Relaxed structures: P-3m1 SnS2(0001) on Cmce P(010)

5 cells of SnS2(0001) on 4 of P(010), with [1-100] along [100]; the film is strained by +3.6% and −2.1% in the plane and −0.4% along its normal. The learned potential PET-MAD placed the film on the substrate, for up to three pairs of terminations. DFT then relaxed up to 6 Å on each side of the interface, with the rest of the substrate held and the rest of the film rigid, and the same atoms of each slab alone.

The interface (80 P, 40 S and 20 Sn atoms), relaxed in r2SCAN+rVV10:
140
Lattice="-6.5743 0 0 -3.2871 -8.9673 0 0 0 60.48" pbc="T T F"
P -6.582 -8.531 6.601
P -3.295 -8.531 6.601
P -8.226 -7.075 6.608
P -4.939 -7.075 6.608
P -6.582 -4.047 6.601
P -3.295 -4.047 6.601
P -4.939 -2.591 6.608
P -1.651 -2.591 6.608
P -8.225 -6.293 8.698
P -4.938 -6.293 8.698
P -6.583 -4.83 8.693
P -3.296 -4.83 8.693
P -4.938 -1.81 8.698
P -1.651 -1.81 8.698
P -6.583 -0.346 8.693
P -3.296 -0.346 8.693
P -8.218 -8.58 11.913
P -4.931 -8.58 11.913
P -6.574 -7.112 11.913
P -3.287 -7.112 11.913
P -4.931 -4.097 11.913
P -1.644 -4.097 11.913
P -6.574 -2.629 11.913
P -3.287 -2.629 11.913
P -6.574 -6.339 14.024
P -3.287 -6.339 14.024
P -8.218 -4.871 14.024
P -4.931 -4.871 14.024
P -6.574 -1.855 14.024
P -3.287 -1.855 14.024
P -4.931 -0.387 14.024
P -1.644 -0.387 14.024
P -6.574 -8.58 17.243
P -3.287 -8.58 17.243
P -8.218 -7.112 17.243
P -4.931 -7.112 17.243
P -6.574 -4.097 17.243
P -3.287 -4.097 17.243
P -4.931 -2.629 17.243
P -1.644 -2.629 17.243
P -8.218 -6.339 19.354
P -4.931 -6.339 19.354
P -6.574 -4.871 19.354
P -3.287 -4.871 19.354
P -4.931 -1.855 19.354
P -1.644 -1.855 19.354
P -6.574 -0.387 19.354
P -3.287 -0.387 19.354
P -8.218 -8.58 22.573
P -4.931 -8.58 22.573
P -6.574 -7.112 22.573
P -3.287 -7.112 22.573
P -4.931 -4.097 22.573
P -1.644 -4.097 22.573
P -6.574 -2.629 22.573
P -3.287 -2.629 22.573
P -6.574 -6.339 24.684
P -3.287 -6.339 24.684
P -8.218 -4.871 24.684
P -4.931 -4.871 24.684
P -6.574 -1.855 24.684
P -3.287 -1.855 24.684
P -4.931 -0.387 24.684
P -1.644 -0.387 24.684
P -1.638 -2.695 27.846
P -6.57 -8.655 27.868
P -3.281 -8.652 27.897
P -8.214 -7.175 27.865
P -4.925 -7.181 27.88
P -6.568 -4.173 27.889
P -3.283 -4.169 27.873
P -4.928 -2.695 27.896
P -8.214 -6.425 29.983
P -4.926 -6.399 29.995
P -6.577 -4.934 30.008
P -3.272 -4.942 29.989
P -4.918 -1.926 30.015
P -1.647 -1.932 29.961
P -6.575 -0.463 30.015
P -3.274 -0.449 29.983
S -4.215 -7.69 33.303
S -7.503 -5.894 33.312
S -4.224 -4.096 33.306
S -0.917 -2.311 33.312
S -4.227 -0.518 33.31
Sn -8.603 -7.692 34.769
Sn -5.306 -5.896 34.768
Sn -2.025 -4.101 34.767
Sn -5.311 -2.312 34.781
Sn -2.02 -0.515 34.764
S -6.41 -7.693 36.214
S -3.121 -5.896 36.219
S -6.411 -4.109 36.225
S -3.116 -2.308 36.22
S -6.412 -0.515 36.226
S -4.235 -7.691 39.215
S -7.522 -5.898 39.215
S -4.235 -4.104 39.215
S -0.948 -2.311 39.215
S -4.235 -0.517 39.215
Sn -8.613 -7.691 40.672
Sn -5.325 -5.898 40.672
Sn -2.038 -4.104 40.672
Sn -5.325 -2.311 40.672
Sn -2.038 -0.517 40.672
S -6.415 -7.691 42.125
S -3.128 -5.898 42.125
S -6.415 -4.104 42.125
S -3.128 -2.311 42.125
S -6.415 -0.517 42.125
S -4.235 -7.691 45.121
S -7.522 -5.898 45.121
S -4.235 -4.104 45.121
S -0.948 -2.311 45.121
S -4.235 -0.517 45.121
Sn -8.613 -7.691 46.577
Sn -5.325 -5.898 46.577
Sn -2.038 -4.104 46.577
Sn -5.325 -2.311 46.577
Sn -2.038 -0.517 46.577
S -6.415 -7.691 48.031
S -3.128 -5.898 48.031
S -6.415 -4.104 48.031
S -3.128 -2.311 48.031
S -6.415 -0.517 48.031
S -4.252 -7.689 51.02
S -7.539 -5.895 51.02
S -4.252 -4.102 51.02
S -0.965 -2.308 51.02
S -4.252 -0.515 51.02
Sn -8.629 -7.688 52.475
Sn -5.342 -5.895 52.475
Sn -2.054 -4.101 52.475
Sn -5.342 -2.308 52.475
Sn -2.054 -0.514 52.475
S -6.432 -7.689 53.929
S -3.145 -5.896 53.929
S -6.432 -4.102 53.929
S -3.145 -2.309 53.929
S -6.432 -0.515 53.929

The strained slab of P-3m1 SnS2(0001) alone (40 S and 20 Sn atoms), relaxed in r2SCAN+rVV10:
60
Lattice="-6.5743 0 0 -3.2871 -8.9673 0 0 0 34.56" pbc="T T F"
S -4.224 -7.689 6.978
S -7.511 -5.896 6.978
S -4.224 -4.102 6.978
S -0.936 -2.309 6.978
S -4.224 -0.515 6.978
Sn -8.596 -7.689 8.434
Sn -5.309 -5.896 8.434
Sn -2.021 -4.103 8.434
Sn -5.309 -2.309 8.434
Sn -2.021 -0.516 8.434
S -6.399 -7.691 9.887
S -3.112 -5.897 9.887
S -6.399 -4.104 9.887
S -3.112 -2.311 9.887
S -6.399 -0.517 9.887
S -4.246 -7.695 12.868
S -7.533 -5.902 12.868
S -4.246 -4.109 12.868
S -0.959 -2.315 12.868
S -4.246 -0.522 12.868
Sn -8.624 -7.695 14.325
Sn -5.336 -5.902 14.325
Sn -2.049 -4.108 14.325
Sn -5.337 -2.315 14.325
Sn -2.049 -0.521 14.325
S -6.426 -7.695 15.778
S -3.139 -5.902 15.778
S -6.426 -4.108 15.778
S -3.139 -2.315 15.778
S -6.426 -0.521 15.778
S -4.246 -7.695 18.774
S -7.533 -5.902 18.774
S -4.246 -4.109 18.774
S -0.959 -2.315 18.774
S -4.246 -0.522 18.774
Sn -8.624 -7.695 20.23
Sn -5.336 -5.902 20.23
Sn -2.049 -4.108 20.23
Sn -5.337 -2.315 20.23
Sn -2.049 -0.521 20.23
S -6.426 -7.695 21.684
S -3.139 -5.902 21.684
S -6.426 -4.108 21.684
S -3.139 -2.315 21.684
S -6.426 -0.521 21.684
S -4.263 -7.693 24.673
S -7.551 -5.899 24.673
S -4.263 -4.106 24.673
S -0.976 -2.312 24.673
S -4.263 -0.519 24.673
Sn -8.64 -7.692 26.128
Sn -5.353 -5.899 26.128
Sn -2.066 -4.105 26.128
Sn -5.353 -2.312 26.128
Sn -2.066 -0.518 26.128
S -6.443 -7.693 27.582
S -3.156 -5.9 27.582
S -6.443 -4.106 27.582
S -3.156 -2.313 27.582
S -6.443 -0.519 27.582
